Relaxed structures from a DFT study of Mn on Ga's site at the Ga core of the 30° Shockley partial in GaAs (F-43m)

They can include metastable forms and reference structures, such as a clean host or a free molecule. Learned potentials proposed many of the starting structures, and made any amorphous part.

The defect in the dipole's cell (As288Ga287Mn, net moment 4 μB), relaxed in r2SCAN:
576
Lattice="21.4436 -19.6645 0.9696 20.3312 19.6645 -0.8532 0 0 16.0337" pbc="T T T"
As 12.494 9.408 -0.361
Ga 28.725 10.221 -0.283
As 17.197 6.134 -0.184
Ga 19.518 6.943 -0.15
Ga 26.46 6.935 -0.197
As 19.489 9.397 -0.167
As 26.427 9.387 -0.207
Ga 14.828 10.22 -0.238
Ga 21.806 10.208 -0.159
As 14.851 12.682 -0.216
Ga 24.114 13.477 -0.153
As 21.915 2.851 -0.068
Ga 17.263 3.683 -0.116
Ga 24.221 3.669 -0.089
As 24.153 6.122 -0.148
As 21.804 12.663 -0.128
Ga 17.179 13.503 -0.147
As 24.136 15.932 -0.082
As 17.237 15.963 -0.074
Ga 19.57 16.786 -0.036
As 12.97 -0.456 0.142
Ga 15.216 0.415 0.054
Ga 22.027 0.399 0.05
Ga 26.859 -2.861 0.242
Ga 12.987 -2.917 0.287
As 29.29 -6.941 0.402
As 31.632 -3.593 0.398
Ga 10.73 -6.306 0.471
Ga 31.617 -6.072 0.493
As 10.758 -3.897 0.475
As 8.393 -7.009 0.596
Ga 6.099 -2.902 0.717
Ga 33.974 -2.767 0.853
As 6.14 -0.427 0.857
Ga 3.902 0.444 0.96
As 41.189 -0.413 1.074
Ga 38.885 0.428 1.107
As 34.067 -0.326 1.249
As 4.221 2.886 1.2
Ga 6.582 3.688 1.265
As 6.637 6.145 1.368
Ga 34.494 3.776 1.526
As 34.523 6.212 1.554
Ga 8.982 6.931 1.556
Ga 11.328 10.257 1.616
As 11.429 2.81 1.682
As 32.202 2.982 1.706
As 13.691 6.132 1.721
Ga 29.914 6.991 1.681
As 29.893 9.431 1.698
As 9.583 -0.622 1.763
Ga 13.745 3.676 1.798
As 27.626 6.132 1.798
Ga 16.019 6.949 1.804
As 16 9.405 1.779
As 22.963 9.389 1.842
Ga 18.325 10.22 1.831
Ga 25.273 10.2 1.806
As 25.263 12.652 1.833
As 18.436 2.857 1.912
As 25.385 2.854 1.919
Ga 20.749 3.671 1.924
Ga 27.683 3.675 1.866
As 20.682 6.124 1.863
Ga 22.995 6.936 1.857
As 18.335 12.679 1.86
Ga 20.656 13.493 1.884
Ga 23.021 16.776 1.949
As 30.018 -0.414 1.986
Ga 25.52 0.401 2.02
As 20.704 15.949 1.961
As 16.28 -0.414 2.115
As 23.219 -0.42 2.054
Ga 11.766 0.396 2.075
Ga 18.578 0.409 2.072
As 18.731 -16.779 2.204
Ga 21.042 -15.955 2.171
As 21.042 -3.684 2.192
Ga 16.409 -2.867 2.217
Ga 23.355 -2.871 2.195
As 21.109 -13.499 2.25
Ga 16.499 -12.66 2.316
Ga 23.427 -12.683 2.26
As 16.503 -10.211 2.338
As 23.45 -10.227 2.289
Ga 18.812 -9.4 2.292
Ga 25.773 -9.415 2.333
As 25.764 -6.959 2.307
As 18.789 -6.949 2.274
Ga 21.101 -6.136 2.258
As 14.117 -3.703 2.307
As 28.046 -3.683 2.29
Ga 30.365 -2.825 2.325
Ga 14.156 -6.157 2.353
Ga 28.089 -6.138 2.38
Ga 9.556 -3.011 2.407
Ga 32.14 0.634 2.431
As 30.449 -10.258 2.483
Ga 11.877 -9.442 2.47
As 11.862 -6.999 2.496
As 32.791 -6.932 2.533
Ga 7.235 -6.203 2.615
Ga 35.131 -6.138 2.744
As 7.251 -3.758 2.667
Ga 7.494 0.414 2.743
As 35.182 -3.678 2.821
Ga 37.536 -2.876 2.915
As 2.819 -0.422 2.962
Ga 0.53 0.424 3.013
As 37.756 -0.421 3.107
Ga 35.462 0.378 3.199
As 7.797 2.827 3.257
As 35.613 2.863 3.475
Ga 10.171 3.587 3.607
As 10.165 6.072 3.593
Ga 33.377 7.001 3.577
As 12.494 9.407 3.647
Ga 31.089 3.846 3.708
As 31.052 6.261 3.693
Ga 12.493 6.932 3.698
Ga 28.739 10.219 3.723
As 14.929 2.855 3.846
As 17.192 6.126 3.824
Ga 26.469 6.945 3.808
As 19.49 9.397 3.838
As 26.434 9.397 3.8
Ga 14.826 10.224 3.77
Ga 21.808 10.212 3.848
As 14.844 12.688 3.792
As 21.921 2.854 3.939
As 28.845 2.86 3.859
Ga 17.256 3.672 3.895
Ga 24.224 3.669 3.918
As 24.162 6.124 3.859
Ga 19.514 6.941 3.857
As 21.815 12.669 3.876
Ga 17.175 13.495 3.868
Ga 24.129 13.487 3.853
As 24.179 15.947 3.921
Ga 28.9 0.379 4.009
As 17.228 15.952 3.951
Ga 19.557 16.779 3.979
As 19.77 -0.416 4.068
As 26.618 -0.425 4.074
Ga 15.059 0.411 4.088
Ga 22.065 0.403 4.05
As 22.184 -16.781 4.168
Ga 17.575 -15.96 4.228
Ga 24.513 -15.952 4.18
As 17.578 -3.687 4.218
As 24.528 -3.693 4.224
Ga 19.879 -2.867 4.187
As 12.734 -0.435 4.197
As 17.639 -13.501 4.3
As 24.585 -13.497 4.267
Ga 19.949 -12.681 4.262
Ga 26.916 -12.685 4.331
As 19.965 -10.225 4.292
Ga 22.281 -9.41 4.289
As 15.327 -6.96 4.342
As 22.264 -6.956 4.272
Ga 17.631 -6.139 4.281
Ga 24.584 -6.146 4.296
Ga 12.941 -2.884 4.299
Ga 26.845 -2.869 4.259
As 13.048 -10.231 4.447
As 26.95 -10.224 4.351
Ga 15.349 -9.407 4.355
As 29.297 -6.934 4.409
As 31.656 -3.582 4.4
Ga 29.284 -9.407 4.46
Ga 10.671 -6.143 4.488
Ga 31.627 -6.065 4.499
As 10.637 -3.663 4.499
As 8.385 -6.996 4.604
Ga 6.168 -2.903 4.717
Ga 34.038 -2.837 4.837
As 6.411 -0.438 4.811
Ga 4.083 0.417 4.927
Ga 32.237 0.654 4.9
As 41.141 -0.421 5.108
Ga 38.851 0.42 5.166
As 4.249 2.873 5.197
As 34.374 -0.424 5.257
Ga 6.597 3.677 5.257
As 6.647 6.138 5.364
Ga 34.514 3.755 5.5
As 34.536 6.196 5.555
Ga 8.987 6.93 5.557
Ga 11.328 10.256 5.623
As 11.387 2.786 5.713
As 32.23 2.981 5.664
As 13.678 6.114 5.733
Ga 29.906 7.002 5.724
As 29.891 9.44 5.722
Ga 13.725 3.651 5.815
Ga 27.675 3.681 5.844
As 27.62 6.137 5.809
Ga 16.011 6.936 5.811
As 15.999 9.394 5.782
As 22.961 9.388 5.849
Ga 18.325 10.21 5.838
Ga 25.271 10.196 5.815
As 25.256 12.646 5.846
As 18.441 2.859 5.918
As 25.379 2.854 5.931
Ga 20.752 3.672 5.931
As 20.683 6.125 5.869
Ga 22.996 6.935 5.861
As 18.341 12.667 5.865
Ga 20.661 13.488 5.888
Ga 23.031 16.781 5.942
As 30.233 -0.355 5.977
Ga 18.596 0.409 6.044
As 20.715 15.945 5.96
As 16.304 -0.419 6.062
As 23.195 -0.422 6.086
Ga 25.486 0.401 6.067
As 18.715 -16.784 6.216
Ga 21.031 -15.954 6.182
As 21.039 -3.686 6.207
Ga 16.411 -2.871 6.211
Ga 23.35 -2.873 6.208
As 21.101 -13.498 6.259
Ga 16.505 -12.664 6.321
Ga 23.421 -12.676 6.269
As 16.504 -10.214 6.35
As 23.45 -10.221 6.297
Ga 18.812 -9.403 6.303
Ga 25.776 -9.408 6.343
As 18.787 -6.951 6.289
As 25.774 -6.949 6.315
Ga 14.161 -6.16 6.348
Ga 21.098 -6.139 6.27
As 14.119 -3.708 6.285
As 28.073 -3.662 6.292
Ga 30.399 -2.789 6.323
Ga 11.626 0.385 6.27
As 11.864 -7.001 6.441
Ga 28.102 -6.124 6.385
As 30.451 -10.259 6.489
Ga 11.876 -9.441 6.45
As 32.789 -6.933 6.543
Ga 7.228 -6.216 6.633
Ga 9.523 -3.01 6.623
As 7.224 -3.775 6.711
Ga 35.13 -6.147 6.765
As 35.175 -3.689 6.858
Ga 37.525 -2.876 6.939
As 2.868 -0.416 6.903
Ga 7.35 0.434 6.941
Ga 0.577 0.423 6.973
As 37.71 -0.416 7.175
As 9.516 -0.616 7.251
Ga 35.417 0.446 7.308
As 7.759 2.853 7.284
As 35.605 2.901 7.494
Ga 10.148 3.604 7.629
As 10.155 6.082 7.604
Ga 33.377 6.992 7.58
Ga 31.092 3.725 7.7
As 31.075 6.178 7.694
Ga 12.489 6.933 7.706
As 12.495 9.405 7.653
Ga 28.724 10.221 7.737
As 17.197 6.134 7.832
Ga 26.46 6.935 7.82
As 19.488 9.396 7.848
As 26.427 9.387 7.811
Ga 14.831 10.21 7.775
As 14.858 12.667 7.795
Ga 29.013 0.441 7.949
As 14.95 2.853 7.852
As 28.819 2.884 7.86
Ga 17.263 3.684 7.9
Ga 24.222 3.67 7.929
As 24.153 6.122 7.87
Ga 19.517 6.943 7.865
Ga 21.805 10.208 7.857
As 21.804 12.663 7.887
Ga 17.188 13.486 7.872
Ga 24.114 13.477 7.863
As 24.136 15.932 7.934
As 21.916 2.852 7.951
As 17.252 15.942 7.95
Ga 19.583 16.778 7.984
As 19.725 -0.415 8.086
As 26.71 -0.411 8.055
Ga 15.215 0.415 8.07
Ga 22.027 0.4 8.071
As 22.193 -16.783 8.165
Ga 17.582 -15.958 8.246
Ga 24.521 -15.955 8.177
As 17.56 -3.684 8.229
As 24.54 -3.685 8.229
Ga 19.865 -2.866 8.197
As 12.97 -0.456 8.158
As 17.64 -13.5 8.311
As 24.587 -13.5 8.266
Ga 19.95 -12.681 8.274
Ga 26.921 -12.696 8.332
As 19.969 -10.224 8.301
Ga 22.284 -9.408 8.299
As 22.271 -6.953 8.279
Ga 17.618 -6.138 8.291
Ga 24.591 -6.14 8.303
Ga 12.987 -2.917 8.304
Ga 26.861 -2.861 8.258
As 26.951 -10.231 8.357
Ga 15.338 -9.411 8.363
As 15.312 -6.958 8.353
As 29.293 -6.939 8.418
As 31.641 -3.59 8.412
As 13.03 -10.222 8.454
Ga 29.283 -9.413 8.467
Ga 10.729 -6.305 8.49
Ga 31.622 -6.072 8.51
As 10.756 -3.896 8.493
As 8.392 -7.009 8.614
Ga 6.099 -2.902 8.732
Ga 34.003 -2.823 8.859
As 6.141 -0.427 8.869
Ga 3.904 0.444 8.971
As 41.23 -0.423 9.099
Ga 38.942 0.413 9.148
As 4.22 2.885 9.215
As 34.192 -0.381 9.278
Ga 6.581 3.686 9.28
As 6.637 6.143 9.384
Ga 34.507 3.741 9.546
As 34.533 6.184 9.564
Ga 8.981 6.928 9.572
Ga 11.327 10.249 9.631
As 11.428 2.81 9.698
As 32.205 2.992 9.722
As 13.69 6.131 9.737
Ga 29.914 6.991 9.704
As 29.893 9.432 9.719
As 9.581 -0.621 9.778
Ga 13.744 3.676 9.814
As 27.625 6.134 9.818
Ga 16.018 6.947 9.821
As 16 9.403 9.798
Ga 25.271 10.202 9.823
As 25.262 12.653 9.85
As 18.434 2.858 9.929
As 25.387 2.855 9.939
Ga 20.747 3.673 9.941
Ga 27.685 3.679 9.884
As 20.68 6.125 9.88
Ga 22.993 6.937 9.873
As 22.961 9.39 9.859
Ga 18.326 10.214 9.85
As 18.339 12.67 9.882
Ga 20.659 13.488 9.903
As 30.069 -0.408 10.017
Ga 25.525 0.403 10.042
As 20.709 15.943 9.982
Ga 23.025 16.774 9.967
As 16.277 -0.414 10.131
As 23.223 -0.419 10.073
Ga 11.765 0.397 10.091
Ga 18.576 0.41 10.089
As 18.734 -16.789 10.222
Ga 21.044 -15.956 10.187
As 21.043 -3.684 10.209
Ga 16.408 -2.867 10.234
Ga 23.356 -2.87 10.212
As 21.107 -13.501 10.266
Ga 16.503 -12.67 10.332
Ga 23.426 -12.684 10.276
As 23.449 -10.227 10.305
Ga 18.811 -9.404 10.308
Ga 25.774 -9.415 10.349
As 18.789 -6.952 10.291
As 25.766 -6.958 10.323
Ga 21.101 -6.137 10.274
As 14.116 -3.703 10.323
As 28.051 -3.681 10.304
Ga 30.375 -2.833 10.345
As 16.503 -10.219 10.354
Ga 14.155 -6.157 10.369
Ga 28.092 -6.138 10.395
Ga 9.555 -3.009 10.423
Ga 32.218 0.643 10.391
As 30.448 -10.262 10.5
Ga 11.878 -9.444 10.49
As 11.862 -7 10.515
As 32.792 -6.942 10.549
Ga 7.233 -6.202 10.632
As 7.249 -3.757 10.684
Ga 35.139 -6.17 10.757
As 35.199 -3.719 10.829
Ga 7.492 0.415 10.759
Ga 37.552 -2.896 10.936
As 2.842 -0.425 10.981
Ga 0.562 0.423 11.033
As 37.815 -0.443 11.137
Ga 35.534 0.347 11.238
As 7.796 2.828 11.273
As 35.628 2.837 11.5
Ga 10.17 3.587 11.624
As 10.164 6.071 11.61
Ga 33.389 6.982 11.591
Ga 31.098 3.838 11.738
As 31.059 6.254 11.712
Ga 12.493 6.931 11.716
As 12.494 9.405 11.665
Ga 28.738 10.222 11.741
As 17.191 6.127 11.843
Ga 26.466 6.948 11.825
As 26.433 9.399 11.817
Ga 14.826 10.221 11.79
As 14.843 12.683 11.818
As 14.928 2.855 11.863
As 28.849 2.863 11.88
Ga 17.254 3.673 11.913
Ga 24.222 3.671 11.934
As 24.161 6.125 11.876
Ga 19.513 6.941 11.876
As 19.489 9.396 11.858
Ga 21.807 10.211 11.866
As 21.815 12.668 11.896
Ga 17.176 13.488 11.888
Ga 24.129 13.487 11.871
As 24.18 15.947 11.941
Ga 28.923 0.386 12.03
As 21.919 2.854 11.955
As 17.231 15.943 11.977
Ga 19.56 16.775 11.999
As 19.767 -0.416 12.083
As 26.638 -0.422 12.088
Ga 15.057 0.411 12.105
Ga 22.062 0.404 12.065
As 22.187 -16.78 12.185
Ga 24.514 -15.952 12.197
As 17.577 -3.689 12.235
As 24.531 -3.691 12.239
Ga 19.879 -2.868 12.203
As 12.732 -0.435 12.214
Ga 17.587 -15.97 12.251
As 17.642 -13.508 12.318
As 24.585 -13.498 12.283
Ga 19.951 -12.683 12.281
Ga 26.915 -12.687 12.347
As 19.965 -10.226 12.309
Ga 22.282 -9.41 12.306
As 22.265 -6.955 12.288
Ga 17.631 -6.14 12.296
Ga 24.586 -6.145 12.312
Ga 12.939 -2.884 12.316
Ga 26.85 -2.869 12.275
As 26.948 -10.227 12.367
Ga 15.35 -9.41 12.369
As 15.327 -6.962 12.358
As 29.29 -6.944 12.426
As 31.637 -3.614 12.417
As 13.052 -10.245 12.461
Ga 29.281 -9.415 12.476
Ga 10.67 -6.142 12.505
Ga 31.62 -6.09 12.516
As 10.636 -3.662 12.516
As 8.384 -6.994 12.622
Ga 6.168 -2.902 12.736
Ga 34.013 -2.899 12.814
As 6.416 -0.438 12.831
Ga 4.089 0.417 12.95
Ga 32.277 0.632 12.944
As 41.177 -0.426 13.123
As 34.399 -0.523 13.238
Ga 38.9 0.419 13.187
As 4.249 2.874 13.215
Ga 6.597 3.677 13.275
As 6.647 6.138 13.381
Ga 34.55 3.731 13.551
As 34.547 6.182 13.573
Ga 8.987 6.929 13.574
Ga 11.327 10.255 13.641
As 11.386 2.786 13.73
As 32.254 2.963 13.686
Ga 29.908 7 13.74
As 29.892 9.438 13.736
Ga 13.724 3.651 13.832
As 13.678 6.114 13.751
As 27.62 6.139 13.824
Ga 16.01 6.938 13.83
As 15.997 9.396 13.804
Ga 25.27 10.197 13.833
As 18.44 2.858 13.935
As 25.378 2.855 13.945
Ga 20.751 3.672 13.948
Ga 27.673 3.684 13.863
As 20.683 6.124 13.887
Ga 22.995 6.935 13.879
As 22.96 9.387 13.867
Ga 18.324 10.211 13.859
As 25.257 12.647 13.864
As 18.34 12.668 13.887
Ga 20.66 13.489 13.907
As 30.25 -0.363 13.996
As 20.714 15.945 13.982
Ga 23.03 16.781 13.962
As 16.303 -0.42 14.078
As 23.194 -0.423 14.097
Ga 18.594 0.409 14.06
Ga 25.485 0.401 14.075
As 18.722 -16.78 14.245
Ga 21.033 -15.95 14.2
As 21.04 -3.685 14.223
Ga 16.41 -2.872 14.227
Ga 23.351 -2.873 14.224
As 21.106 -13.495 14.277
Ga 16.509 -12.661 14.337
Ga 23.424 -12.675 14.286
As 23.451 -10.219 14.314
Ga 18.814 -9.401 14.319
As 18.787 -6.949 14.304
As 25.773 -6.949 14.332
Ga 21.099 -6.138 14.286
As 14.118 -3.708 14.301
As 28.072 -3.664 14.31
Ga 30.4 -2.801 14.347
Ga 11.626 0.385 14.288
As 16.505 -10.212 14.365
Ga 25.776 -9.407 14.36
Ga 14.161 -6.161 14.363
Ga 28.102 -6.126 14.403
As 30.45 -10.261 14.507
Ga 11.878 -9.445 14.462
As 11.865 -7.003 14.454
As 32.787 -6.936 14.562
Ga 9.523 -3.009 14.641
Ga 7.228 -6.215 14.651
As 7.225 -3.774 14.73
Ga 35.124 -6.134 14.786
As 35.155 -3.673 14.881
Ga 37.506 -2.852 14.941
As 2.87 -0.416 14.926
Ga 0.58 0.424 14.999
Ga 7.351 0.435 14.962
As 37.666 -0.384 15.127
As 9.517 -0.615 15.271
Mn 35.342 0.463 15.295
As 7.759 2.854 15.302
As 35.64 2.91 15.571
Ga 10.149 3.605 15.647
As 10.156 6.084 15.622
Ga 33.377 6.992 15.591
Ga 31.096 3.714 15.725
As 31.076 6.171 15.705
Ga 12.49 6.936 15.725
As 14.95 2.853 15.869
As 28.818 2.883 15.873
Ga 28.999 0.439 15.956
As 19.725 -0.415 16.101
As 26.699 -0.412 16.061
As 22.194 -16.781 16.184
Ga 24.522 -15.954 16.195
As 17.561 -3.684 16.245
As 24.54 -3.684 16.246
Ga 19.866 -2.866 16.213
Ga 17.582 -15.919 16.27
As 17.653 -13.471 16.33
As 24.588 -13.499 16.284
Ga 19.961 -12.666 16.292
Ga 26.922 -12.696 16.349
As 19.974 -10.214 16.318
Ga 22.289 -9.402 16.316
As 22.273 -6.949 16.296
Ga 17.619 -6.137 16.307
Ga 24.592 -6.138 16.32
As 26.95 -10.232 16.374
Ga 15.338 -9.41 16.379
As 15.312 -6.958 16.369
As 13.029 -10.221 16.466
Ga 29.282 -9.413 16.484
